Relaxed structures from a DFT study of these cases:
- a single Ir adatom on bare ZrN(100)
- a 2-atom Ir cluster on bare ZrN(100)
- a 3-atom Ir cluster on bare ZrN(100)
- a 4-atom Ir cluster on bare ZrN(100)
- a 5-atom Ir cluster on bare ZrN(100)
- a 6-atom Ir cluster on bare ZrN(100)

They can include metastable forms and reference structures, such as a clean host or a free molecule. Learned potentials proposed many of the starting structures, and made any amorphous part.

A slab (Ir3N52Zr52, net moment 0.5 μB), relaxed in r2SCAN+rVV10 with the first 52 atoms held:
107
Lattice="11.6696 0 0 0 11.6696 0 0 0 25.4" pbc="T T F"
N 0 0 2
Zr 2.244 0.449 2
N 4.488 0.898 2
Zr 6.732 1.346 2
N 8.977 1.795 2
Zr 11.221 2.244 2
N 1.795 2.693 2
Zr 4.04 3.142 2
N 6.284 3.591 2
Zr 8.528 4.04 2
N 10.772 4.488 2
Zr 1.346 4.937 2
N 3.591 5.386 2
Zr 5.835 5.835 2
N 8.079 6.284 2
Zr 10.323 6.732 2
N 0.898 7.181 2
Zr 3.142 7.63 2
N 5.386 8.079 2
Zr 7.63 8.528 2
N 9.874 8.977 2
Zr 0.449 9.425 2
N 2.693 9.874 2
Zr 4.937 10.323 2
N 7.181 10.772 2
Zr 9.425 11.221 2
Zr 0 0 4.289
N 2.244 0.449 4.289
Zr 4.488 0.898 4.289
N 6.732 1.346 4.289
Zr 8.977 1.795 4.289
N 11.221 2.244 4.289
Zr 1.795 2.693 4.289
N 4.04 3.142 4.289
Zr 6.284 3.591 4.289
N 8.528 4.04 4.289
Zr 10.772 4.488 4.289
N 1.346 4.937 4.289
Zr 3.591 5.386 4.289
N 5.835 5.835 4.289
Zr 8.079 6.284 4.289
N 10.323 6.732 4.289
Zr 0.898 7.181 4.289
N 3.142 7.63 4.289
Zr 5.386 8.079 4.289
N 7.63 8.528 4.289
Zr 9.874 8.977 4.289
N 0.449 9.425 4.289
Zr 2.693 9.874 4.289
N 4.937 10.323 4.289
Zr 7.181 10.772 4.289
N 9.425 11.221 4.289
Zr 4.04 3.141 6.542
Zr 0.449 9.426 6.542
Zr 2.244 0.449 6.57
Zr 6.736 1.341 6.562
Zr 11.238 2.233 6.59
N 6.287 3.591 6.614
Zr 8.536 4.043 6.576
N 10.777 4.479 6.646
Zr 1.34 4.929 6.56
N 3.591 5.388 6.616
Zr 5.843 5.847 6.577
N 8.079 6.284 6.601
Zr 10.315 6.72 6.577
N 0.898 7.179 6.616
Zr 3.148 7.638 6.56
N 5.381 8.088 6.646
Zr 7.622 8.524 6.577
N 9.871 8.976 6.614
Zr 4.92 10.334 6.59
Zr 9.422 11.226 6.562
N 4.498 0.909 6.656
N 8.979 1.794 6.663
N 1.801 2.703 6.652
N 2.687 9.865 6.652
N 7.179 10.773 6.663
N 11.66 11.658 6.656
N 2.244 0.449 8.681
N 11.161 2.285 8.732
N 4.997 10.282 8.732
Zr 6.294 3.631 8.772
Zr 3.606 5.408 8.77
Zr 8.079 6.284 8.783
Zr 0.883 7.159 8.77
Zr 9.864 8.936 8.772
Zr 4.521 0.96 8.928
N 6.739 1.365 8.882
Zr 8.956 1.814 8.86
Zr 1.839 2.746 8.924
N 4.052 3.162 8.859
N 8.528 4.039 8.908
Zr 10.756 4.511 8.855
N 1.362 4.942 8.88
N 5.839 5.845 8.945
N 10.319 6.722 8.945
N 3.126 7.625 8.88
Zr 5.401 8.056 8.855
N 7.63 8.528 8.909
N 0.436 9.405 8.859
Zr 2.65 9.821 8.924
Zr 7.202 10.753 8.86
N 9.419 11.202 8.882
Zr 11.637 11.608 8.928
Ir 0.043 1.916 10.628
Ir 4.446 10.651 10.628
Ir 2.244 0.449 10.667

A slab (Ir3N52Zr52), relaxed in r2SCAN+rVV10 with the first 52 atoms held:
107
Lattice="11.6696 0 0 0 11.6696 0 0 0 25.4" pbc="T T F"
N 0 0 2
Zr 2.244 0.449 2
N 4.488 0.898 2
Zr 6.732 1.346 2
N 8.977 1.795 2
Zr 11.221 2.244 2
N 1.795 2.693 2
Zr 4.04 3.142 2
N 6.284 3.591 2
Zr 8.528 4.04 2
N 10.772 4.488 2
Zr 1.346 4.937 2
N 3.591 5.386 2
Zr 5.835 5.835 2
N 8.079 6.284 2
Zr 10.323 6.732 2
N 0.898 7.181 2
Zr 3.142 7.63 2
N 5.386 8.079 2
Zr 7.63 8.528 2
N 9.874 8.977 2
Zr 0.449 9.425 2
N 2.693 9.874 2
Zr 4.937 10.323 2
N 7.181 10.772 2
Zr 9.425 11.221 2
Zr 0 0 4.289
N 2.244 0.449 4.289
Zr 4.488 0.898 4.289
N 6.732 1.346 4.289
Zr 8.977 1.795 4.289
N 11.221 2.244 4.289
Zr 1.795 2.693 4.289
N 4.04 3.142 4.289
Zr 6.284 3.591 4.289
N 8.528 4.04 4.289
Zr 10.772 4.488 4.289
N 1.346 4.937 4.289
Zr 3.591 5.386 4.289
N 5.835 5.835 4.289
Zr 8.079 6.284 4.289
N 10.323 6.732 4.289
Zr 0.898 7.181 4.289
N 3.142 7.63 4.289
Zr 5.386 8.079 4.289
N 7.63 8.528 4.289
Zr 9.874 8.977 4.289
N 0.449 9.425 4.289
Zr 2.693 9.874 4.289
N 4.937 10.323 4.289
Zr 7.181 10.772 4.289
N 9.425 11.221 4.289
N 0.001 0.004 6.631
Zr 2.244 0.449 6.573
N 4.488 0.894 6.632
Zr 6.74 1.343 6.588
N 8.991 1.801 6.605
Zr 11.23 2.258 6.566
Zr 4.027 3.142 6.554
N 6.28 3.597 6.619
Zr 8.54 4.035 6.572
Zr 1.351 4.942 6.565
Zr 5.831 5.843 6.556
N 8.079 6.284 6.636
Zr 10.327 6.725 6.556
Zr 3.137 7.625 6.565
Zr 7.618 8.532 6.572
N 9.878 8.971 6.619
Zr 0.461 9.425 6.554
Zr 4.928 10.309 6.566
N 7.166 10.767 6.605
Zr 9.418 11.224 6.588
N 1.799 2.687 6.679
N 10.771 4.49 6.676
N 3.604 5.377 6.651
N 0.884 7.19 6.652
N 5.387 8.078 6.676
N 2.69 9.881 6.679
N 1.325 4.902 8.635
N 3.162 7.666 8.635
Zr 4.506 0.902 8.784
Zr 8.963 1.783 8.779
Zr 6.313 3.567 8.771
Zr 8.079 6.284 8.786
Zr 9.845 9.001 8.771
Zr 7.195 10.785 8.779
Zr 11.652 11.665 8.784
N 2.244 0.449 8.923
N 6.729 1.34 8.945
N 11.223 2.235 8.86
Zr 1.79 2.713 8.939
N 4.064 3.135 8.858
N 8.55 4.046 8.925
Zr 10.793 4.489 8.935
Zr 3.63 5.359 8.933
N 5.851 5.819 8.857
N 10.307 6.748 8.858
Zr 0.858 7.208 8.933
Zr 5.364 8.078 8.936
N 7.608 8.521 8.925
N 0.424 9.432 8.859
Zr 2.698 9.855 8.939
N 4.935 10.332 8.86
N 9.429 11.227 8.945
Ir 1.472 5.117 10.625
Ir 3.021 7.447 10.625
Ir 2.258 6.274 12.558

A slab (Ir3N52Zr52), relaxed in r2SCAN+rVV10 with the first 52 atoms held:
107
Lattice="11.6696 0 0 0 11.6696 0 0 0 25.4" pbc="T T F"
N 0 0 2
Zr 2.244 0.449 2
N 4.488 0.898 2
Zr 6.732 1.346 2
N 8.977 1.795 2
Zr 11.221 2.244 2
N 1.795 2.693 2
Zr 4.04 3.142 2
N 6.284 3.591 2
Zr 8.528 4.04 2
N 10.772 4.488 2
Zr 1.346 4.937 2
N 3.591 5.386 2
Zr 5.835 5.835 2
N 8.079 6.284 2
Zr 10.323 6.732 2
N 0.898 7.181 2
Zr 3.142 7.63 2
N 5.386 8.079 2
Zr 7.63 8.528 2
N 9.874 8.977 2
Zr 0.449 9.425 2
N 2.693 9.874 2
Zr 4.937 10.323 2
N 7.181 10.772 2
Zr 9.425 11.221 2
Zr 0 0 4.289
N 2.244 0.449 4.289
Zr 4.488 0.898 4.289
N 6.732 1.346 4.289
Zr 8.977 1.795 4.289
N 11.221 2.244 4.289
Zr 1.795 2.693 4.289
N 4.04 3.142 4.289
Zr 6.284 3.591 4.289
N 8.528 4.04 4.289
Zr 10.772 4.488 4.289
N 1.346 4.937 4.289
Zr 3.591 5.386 4.289
N 5.835 5.835 4.289
Zr 8.079 6.284 4.289
N 10.323 6.732 4.289
Zr 0.898 7.181 4.289
N 3.142 7.63 4.289
Zr 5.386 8.079 4.289
N 7.63 8.528 4.289
Zr 9.874 8.977 4.289
N 0.449 9.425 4.289
Zr 2.693 9.874 4.289
N 4.937 10.323 4.289
Zr 7.181 10.772 4.289
N 9.425 11.221 4.289
N 11.665 0.007 6.618
Zr 2.257 0.442 6.572
Zr 6.737 1.351 6.564
Zr 11.215 2.251 6.556
N 1.796 2.693 6.641
Zr 4.045 3.132 6.556
Zr 8.524 4.036 6.564
Zr 1.333 4.944 6.571
N 3.595 5.38 6.621
Zr 5.847 5.836 6.555
Zr 10.315 6.719 6.567
N 0.882 7.174 6.602
Zr 3.132 7.636 6.592
N 5.386 8.083 6.634
Zr 7.631 8.527 6.574
N 9.874 8.972 6.632
Zr 0.458 9.421 6.595
N 2.709 9.881 6.602
Zr 4.944 10.338 6.567
Zr 9.415 11.22 6.555
N 4.487 0.899 6.678
N 8.99 1.786 6.654
N 6.27 3.6 6.652
N 10.773 4.487 6.679
N 8.075 6.291 6.681
N 7.185 10.765 6.682
N 6.712 1.31 8.635
N 8.549 4.076 8.635
Zr 1.795 2.692 8.787
Zr 3.562 5.411 8.771
Zr 0.914 7.198 8.78
Zr 5.365 8.075 8.786
Zr 9.896 8.981 8.786
Zr 2.675 9.861 8.78
Zr 0.028 11.643 8.772
N 2.266 0.458 8.925
Zr 4.514 0.899 8.939
Zr 9.014 1.77 8.933
N 11.238 2.229 8.857
N 4.021 3.157 8.857
Zr 6.245 3.617 8.933
Zr 10.75 4.488 8.935
N 1.325 4.928 8.922
N 5.81 5.843 8.857
Zr 8.085 6.262 8.942
N 10.32 6.74 8.859
N 7.629 8.528 8.923
N 4.942 10.315 8.858
Zr 7.178 10.791 8.939
N 9.449 11.214 8.858
N 3.147 7.637 8.951
N 0.444 9.419 8.955
Ir 6.851 1.53 10.626
Ir 8.402 3.862 10.626
Ir 7.606 2.709 12.557

A slab (Ir3N52Zr52, net moment 0.4 μB), relaxed in RPBE with the first 52 atoms held:
107
Lattice="11.6696 0 0 0 11.6696 0 0 0 25.4" pbc="T T F"
N 0 0 2
Zr 2.244 0.449 2
N 4.488 0.898 2
Zr 6.732 1.346 2
N 8.977 1.795 2
Zr 11.221 2.244 2
N 1.795 2.693 2
Zr 4.04 3.142 2
N 6.284 3.591 2
Zr 8.528 4.04 2
N 10.772 4.488 2
Zr 1.346 4.937 2
N 3.591 5.386 2
Zr 5.835 5.835 2
N 8.079 6.284 2
Zr 10.323 6.732 2
N 0.898 7.181 2
Zr 3.142 7.63 2
N 5.386 8.079 2
Zr 7.63 8.528 2
N 9.874 8.977 2
Zr 0.449 9.425 2
N 2.693 9.874 2
Zr 4.937 10.323 2
N 7.181 10.772 2
Zr 9.425 11.221 2
Zr 0 0 4.289
N 2.244 0.449 4.289
Zr 4.488 0.898 4.289
N 6.732 1.346 4.289
Zr 8.977 1.795 4.289
N 11.221 2.244 4.289
Zr 1.795 2.693 4.289
N 4.04 3.142 4.289
Zr 6.284 3.591 4.289
N 8.528 4.04 4.289
Zr 10.772 4.488 4.289
N 1.346 4.937 4.289
Zr 3.591 5.386 4.289
N 5.835 5.835 4.289
Zr 8.079 6.284 4.289
N 10.323 6.732 4.289
Zr 0.898 7.181 4.289
N 3.142 7.63 4.289
Zr 5.386 8.079 4.289
N 7.63 8.528 4.289
Zr 9.874 8.977 4.289
N 0.449 9.425 4.289
Zr 2.693 9.874 4.289
N 4.937 10.323 4.289
Zr 7.181 10.772 4.289
N 9.425 11.221 4.289
Zr 2.244 0.449 6.609
Zr 6.734 1.343 6.598
Zr 11.238 2.234 6.632
Zr 4.039 3.141 6.579
N 6.285 3.592 6.636
Zr 8.534 4.044 6.617
Zr 1.342 4.929 6.598
N 3.591 5.388 6.639
Zr 5.842 5.844 6.615
N 8.079 6.284 6.627
Zr 10.316 6.723 6.615
N 0.898 7.179 6.639
Zr 3.147 7.638 6.598
Zr 7.624 8.524 6.617
N 9.873 8.976 6.636
Zr 0.449 9.427 6.579
Zr 4.92 10.333 6.632
Zr 9.424 11.224 6.599
N 4.495 0.906 6.694
N 8.98 1.794 6.688
N 1.8 2.698 6.689
N 10.776 4.479 6.672
N 5.382 8.088 6.672
N 2.688 9.869 6.689
N 7.178 10.774 6.688
N 11.663 11.662 6.694
N 2.244 0.449 8.765
N 11.156 2.289 8.819
Zr 6.294 3.632 8.822
Zr 3.605 5.408 8.82
Zr 8.079 6.284 8.836
Zr 0.883 7.159 8.82
Zr 9.864 8.935 8.822
N 5.002 10.278 8.819
Zr 8.949 1.815 8.902
N 4.054 3.162 8.933
Zr 10.754 4.519 8.899
Zr 5.404 8.049 8.899
N 0.435 9.405 8.933
Zr 7.209 10.752 8.902
Zr 4.528 0.956 8.989
N 6.74 1.365 8.96
Zr 1.833 2.753 8.986
N 8.527 4.041 8.99
N 1.362 4.946 8.959
N 5.839 5.841 9.024
N 10.319 6.727 9.024
N 3.126 7.621 8.959
N 7.631 8.526 8.99
Zr 2.655 9.814 8.986
N 9.418 11.203 8.96
Zr 11.63 11.611 8.989
Ir 2.244 0.448 10.771
Ir 0.057 1.908 10.752
Ir 4.433 10.659 10.751

A slab (Ir3N52Zr52), relaxed in PBEsol with the first 52 atoms held:
107
Lattice="11.6696 0 0 0 11.6696 0 0 0 25.4" pbc="T T F"
N 0 0 2
Zr 2.244 0.449 2
N 4.488 0.898 2
Zr 6.732 1.346 2
N 8.977 1.795 2
Zr 11.221 2.244 2
N 1.795 2.693 2
Zr 4.04 3.142 2
N 6.284 3.591 2
Zr 8.528 4.04 2
N 10.772 4.488 2
Zr 1.346 4.937 2
N 3.591 5.386 2
Zr 5.835 5.835 2
N 8.079 6.284 2
Zr 10.323 6.732 2
N 0.898 7.181 2
Zr 3.142 7.63 2
N 5.386 8.079 2
Zr 7.63 8.528 2
N 9.874 8.977 2
Zr 0.449 9.425 2
N 2.693 9.874 2
Zr 4.937 10.323 2
N 7.181 10.772 2
Zr 9.425 11.221 2
Zr 0 0 4.289
N 2.244 0.449 4.289
Zr 4.488 0.898 4.289
N 6.732 1.346 4.289
Zr 8.977 1.795 4.289
N 11.221 2.244 4.289
Zr 1.795 2.693 4.289
N 4.04 3.142 4.289
Zr 6.284 3.591 4.289
N 8.528 4.04 4.289
Zr 10.772 4.488 4.289
N 1.346 4.937 4.289
Zr 3.591 5.386 4.289
N 5.835 5.835 4.289
Zr 8.079 6.284 4.289
N 10.323 6.732 4.289
Zr 0.898 7.181 4.289
N 3.142 7.63 4.289
Zr 5.386 8.079 4.289
N 7.63 8.528 4.289
Zr 9.874 8.977 4.289
N 0.449 9.425 4.289
Zr 2.693 9.874 4.289
N 4.937 10.323 4.289
Zr 7.181 10.772 4.289
N 9.425 11.221 4.289
Zr 6.736 1.342 6.542
Zr 4.041 3.143 6.523
Zr 1.341 4.93 6.539
Zr 3.148 7.637 6.539
Zr 0.447 9.425 6.523
Zr 9.422 11.226 6.542
Zr 2.244 0.449 6.555
N 4.497 0.907 6.623
N 8.979 1.795 6.62
Zr 11.236 2.236 6.58
N 1.801 2.702 6.619
N 6.288 3.594 6.581
Zr 8.536 4.043 6.554
N 10.776 4.482 6.609
N 3.592 5.389 6.581
Zr 5.843 5.846 6.551
N 8.079 6.284 6.572
Zr 10.315 6.722 6.551
N 0.897 7.178 6.582
N 5.382 8.085 6.609
Zr 7.622 8.524 6.554
N 9.87 8.974 6.58
N 2.688 9.865 6.62
Zr 4.922 10.332 6.579
N 7.178 10.773 6.62
N 11.661 11.66 6.623
N 2.244 0.449 8.665
N 11.148 2.296 8.732
Zr 6.295 3.63 8.722
Zr 3.605 5.407 8.72
Zr 8.079 6.284 8.733
Zr 0.884 7.16 8.72
Zr 9.863 8.938 8.722
N 5.01 10.271 8.73
N 6.741 1.368 8.846
Zr 8.951 1.813 8.789
N 4.058 3.167 8.824
Zr 10.757 4.518 8.786
N 1.363 4.949 8.845
N 3.126 7.619 8.845
Zr 5.401 8.05 8.787
N 0.431 9.4 8.824
Zr 7.207 10.754 8.789
N 9.417 11.199 8.847
Zr 4.532 0.968 8.86
Zr 1.842 2.761 8.857
N 8.528 4.042 8.874
N 5.842 5.841 8.893
N 10.316 6.726 8.893
N 7.63 8.525 8.874
Zr 2.647 9.806 8.858
Zr 11.626 11.599 8.86
Ir 2.246 0.448 10.61
Ir 0.104 1.875 10.589
Ir 4.387 10.69 10.589

A slab (Ir3N52Zr52), relaxed in RPBE with the first 52 atoms held:
107
Lattice="11.6696 0 0 0 11.6696 0 0 0 25.4" pbc="T T F"
N 0 0 2
Zr 2.244 0.449 2
N 4.488 0.898 2
Zr 6.732 1.346 2
N 8.977 1.795 2
Zr 11.221 2.244 2
N 1.795 2.693 2
Zr 4.04 3.142 2
N 6.284 3.591 2
Zr 8.528 4.04 2
N 10.772 4.488 2
Zr 1.346 4.937 2
N 3.591 5.386 2
Zr 5.835 5.835 2
N 8.079 6.284 2
Zr 10.323 6.732 2
N 0.898 7.181 2
Zr 3.142 7.63 2
N 5.386 8.079 2
Zr 7.63 8.528 2
N 9.874 8.977 2
Zr 0.449 9.425 2
N 2.693 9.874 2
Zr 4.937 10.323 2
N 7.181 10.772 2
Zr 9.425 11.221 2
Zr 0 0 4.289
N 2.244 0.449 4.289
Zr 4.488 0.898 4.289
N 6.732 1.346 4.289
Zr 8.977 1.795 4.289
N 11.221 2.244 4.289
Zr 1.795 2.693 4.289
N 4.04 3.142 4.289
Zr 6.284 3.591 4.289
N 8.528 4.04 4.289
Zr 10.772 4.488 4.289
N 1.346 4.937 4.289
Zr 3.591 5.386 4.289
N 5.835 5.835 4.289
Zr 8.079 6.284 4.289
N 10.323 6.732 4.289
Zr 0.898 7.181 4.289
N 3.142 7.63 4.289
Zr 5.386 8.079 4.289
N 7.63 8.528 4.289
Zr 9.874 8.977 4.289
N 0.449 9.425 4.289
Zr 2.693 9.874 4.289
N 4.937 10.323 4.289
Zr 7.181 10.772 4.289
N 9.425 11.221 4.289
N 11.667 0.005 6.641
Zr 2.255 0.444 6.609
Zr 6.736 1.351 6.611
Zr 11.218 2.25 6.594
Zr 4.042 3.135 6.594
Zr 8.524 4.035 6.611
Zr 1.336 4.941 6.609
N 3.593 5.381 6.642
Zr 5.844 5.835 6.592
Zr 10.317 6.722 6.605
N 0.886 7.177 6.633
Zr 3.136 7.634 6.627
Zr 7.63 8.528 6.607
Zr 0.454 9.422 6.627
N 2.704 9.878 6.633
Zr 4.943 10.334 6.605
Zr 9.417 11.22 6.592
N 4.489 0.898 6.705
N 8.988 1.788 6.685
N 1.795 2.693 6.661
N 6.273 3.598 6.685
N 10.771 4.488 6.705
N 8.076 6.288 6.709
N 5.387 8.082 6.657
N 9.873 8.973 6.656
N 7.184 10.767 6.709
N 6.712 1.312 8.709
N 8.549 4.074 8.709
Zr 1.795 2.693 8.837
Zr 3.56 5.409 8.822
Zr 0.909 7.194 8.834
Zr 5.366 8.075 8.836
Zr 9.894 8.981 8.836
Zr 2.681 9.862 8.834
Zr 0.03 11.646 8.822
N 11.238 2.227 8.934
N 4.022 3.159 8.933
N 5.809 5.843 8.934
N 10.324 6.744 8.938
N 4.936 10.311 8.938
N 9.451 11.213 8.935
N 2.263 0.455 9.007
Zr 4.499 0.893 8.988
Zr 9.02 1.766 8.993
Zr 6.24 3.62 8.993
Zr 10.762 4.493 8.987
N 1.328 4.931 9.007
Zr 8.084 6.277 8.991
N 3.143 7.636 9.02
N 7.63 8.528 9.005
N 0.448 9.419 9.021
Zr 7.177 10.779 8.991
Ir 6.849 1.52 10.721
Ir 8.409 3.867 10.721
Ir 7.626 2.696 12.687

A slab (Ir3N52Zr52), relaxed in PBEsol with the first 52 atoms held:
107
Lattice="11.6696 0 0 0 11.6696 0 0 0 25.4" pbc="T T F"
N 0 0 2
Zr 2.244 0.449 2
N 4.488 0.898 2
Zr 6.732 1.346 2
N 8.977 1.795 2
Zr 11.221 2.244 2
N 1.795 2.693 2
Zr 4.04 3.142 2
N 6.284 3.591 2
Zr 8.528 4.04 2
N 10.772 4.488 2
Zr 1.346 4.937 2
N 3.591 5.386 2
Zr 5.835 5.835 2
N 8.079 6.284 2
Zr 10.323 6.732 2
N 0.898 7.181 2
Zr 3.142 7.63 2
N 5.386 8.079 2
Zr 7.63 8.528 2
N 9.874 8.977 2
Zr 0.449 9.425 2
N 2.693 9.874 2
Zr 4.937 10.323 2
N 7.181 10.772 2
Zr 9.425 11.221 2
Zr 0 0 4.289
N 2.244 0.449 4.289
Zr 4.488 0.898 4.289
N 6.732 1.346 4.289
Zr 8.977 1.795 4.289
N 11.221 2.244 4.289
Zr 1.795 2.693 4.289
N 4.04 3.142 4.289
Zr 6.284 3.591 4.289
N 8.528 4.04 4.289
Zr 10.772 4.488 4.289
N 1.346 4.937 4.289
Zr 3.591 5.386 4.289
N 5.835 5.835 4.289
Zr 8.079 6.284 4.289
N 10.323 6.732 4.289
Zr 0.898 7.181 4.289
N 3.142 7.63 4.289
Zr 5.386 8.079 4.289
N 7.63 8.528 4.289
Zr 9.874 8.977 4.289
N 0.449 9.425 4.289
Zr 2.693 9.874 4.289
N 4.937 10.323 4.289
Zr 7.181 10.772 4.289
N 9.425 11.221 4.289
Zr 2.255 0.444 6.549
Zr 11.217 2.251 6.539
Zr 4.043 3.135 6.539
Zr 1.335 4.941 6.549
Zr 5.846 5.836 6.538
Zr 10.317 6.721 6.549
Zr 4.943 10.335 6.549
Zr 9.415 11.22 6.538
N 11.668 0.003 6.585
N 4.487 0.898 6.636
Zr 6.737 1.353 6.553
N 8.99 1.786 6.618
N 1.795 2.693 6.599
N 6.27 3.6 6.618
Zr 8.523 4.033 6.553
N 10.773 4.488 6.636
N 3.592 5.383 6.585
N 8.077 6.289 6.638
N 0.888 7.177 6.578
Zr 3.135 7.635 6.56
N 5.386 8.083 6.596
Zr 7.63 8.528 6.551
N 9.874 8.973 6.596
Zr 0.455 9.421 6.56
N 2.702 9.879 6.578
N 7.183 10.767 6.637
N 6.708 1.307 8.618
N 8.553 4.079 8.618
Zr 1.795 2.692 8.736
Zr 3.565 5.408 8.723
Zr 0.908 7.194 8.732
Zr 5.368 8.076 8.735
Zr 9.893 8.98 8.735
Zr 2.681 9.863 8.732
Zr 0.025 11.647 8.723
N 11.241 2.227 8.83
N 4.019 3.159 8.829
N 5.807 5.845 8.83
N 10.325 6.745 8.836
N 4.936 10.31 8.836
N 9.453 11.211 8.831
N 2.26 0.452 8.878
Zr 4.501 0.896 8.863
Zr 9.023 1.764 8.87
Zr 6.237 3.622 8.87
Zr 10.761 4.49 8.862
N 1.331 4.934 8.878
Zr 8.084 6.274 8.865
N 3.142 7.636 8.891
N 7.63 8.528 8.876
N 0.449 9.419 8.892
Zr 7.178 10.781 8.864
Ir 6.856 1.534 10.571
Ir 8.399 3.856 10.571
Ir 7.616 2.703 12.503

A slab (Ir4N52Zr52, net moment 0.1 μB), relaxed in r2SCAN+rVV10 with the first 52 atoms held:
108
Lattice="11.6696 0 0 0 11.6696 0 0 0 25.4" pbc="T T F"
N 0 0 2
Zr 2.244 0.449 2
N 4.488 0.898 2
Zr 6.732 1.346 2
N 8.977 1.795 2
Zr 11.221 2.244 2
N 1.795 2.693 2
Zr 4.04 3.142 2
N 6.284 3.591 2
Zr 8.528 4.04 2
N 10.772 4.488 2
Zr 1.346 4.937 2
N 3.591 5.386 2
Zr 5.835 5.835 2
N 8.079 6.284 2
Zr 10.323 6.732 2
N 0.898 7.181 2
Zr 3.142 7.63 2
N 5.386 8.079 2
Zr 7.63 8.528 2
N 9.874 8.977 2
Zr 0.449 9.425 2
N 2.693 9.874 2
Zr 4.937 10.323 2
N 7.181 10.772 2
Zr 9.425 11.221 2
Zr 0 0 4.289
N 2.244 0.449 4.289
Zr 4.488 0.898 4.289
N 6.732 1.346 4.289
Zr 8.977 1.795 4.289
N 11.221 2.244 4.289
Zr 1.795 2.693 4.289
N 4.04 3.142 4.289
Zr 6.284 3.591 4.289
N 8.528 4.04 4.289
Zr 10.772 4.488 4.289
N 1.346 4.937 4.289
Zr 3.591 5.386 4.289
N 5.835 5.835 4.289
Zr 8.079 6.284 4.289
N 10.323 6.732 4.289
Zr 0.898 7.181 4.289
N 3.142 7.63 4.289
Zr 5.386 8.079 4.289
N 7.63 8.528 4.289
Zr 9.874 8.977 4.289
N 0.449 9.425 4.289
Zr 2.693 9.874 4.289
N 4.937 10.323 4.289
Zr 7.181 10.772 4.289
N 9.425 11.221 4.289
Zr 6.728 1.348 6.544
Zr 1.351 4.935 6.544
Zr 10.321 6.726 6.538
Zr 9.428 11.227 6.539
Zr 2.219 0.461 6.604
Zr 11.215 2.249 6.567
Zr 4.04 3.142 6.559
Zr 8.534 4.034 6.567
Zr 5.86 5.822 6.604
N 0.899 7.186 6.62
Zr 3.153 7.641 6.58
N 5.392 8.071 6.635
Zr 7.621 8.513 6.56
N 9.874 8.976 6.619
Zr 0.458 9.441 6.56
N 2.687 9.883 6.635
Zr 4.926 10.312 6.58
N 7.18 10.768 6.62
N 4.481 0.895 6.654
N 8.965 1.782 6.651
N 1.801 2.705 6.663
N 6.277 3.578 6.663
N 10.784 4.501 6.651
N 3.599 5.389 6.654
N 8.088 6.287 6.655
N 11.661 11.667 6.656
N 11.196 2.263 8.677
N 8.552 4.02 8.677
N 2.307 0.407 8.798
Zr 4.499 0.854 8.834
N 4.04 3.142 8.845
Zr 3.58 5.429 8.833
N 5.772 5.877 8.799
Zr 0.908 7.21 8.769
Zr 5.378 8.1 8.832
Zr 9.874 8.977 8.766
Zr 2.7 9.853 8.833
Zr 7.171 10.743 8.769
N 6.72 1.328 8.872
Zr 8.937 1.736 8.938
Zr 1.809 2.743 8.932
Zr 6.27 3.541 8.932
Zr 10.811 4.548 8.938
N 1.359 4.955 8.872
Zr 8.125 6.318 8.929
N 10.338 6.752 8.865
N 3.143 7.635 8.934
N 7.641 8.519 8.887
N 0.438 9.434 8.887
N 4.936 10.319 8.934
N 9.411 11.201 8.865
Zr 11.623 11.635 8.929
Ir 11.006 2.384 10.642
Ir 8.744 3.898 10.642
Ir 1.58 0.89 10.679
Ir 6.501 5.392 10.68
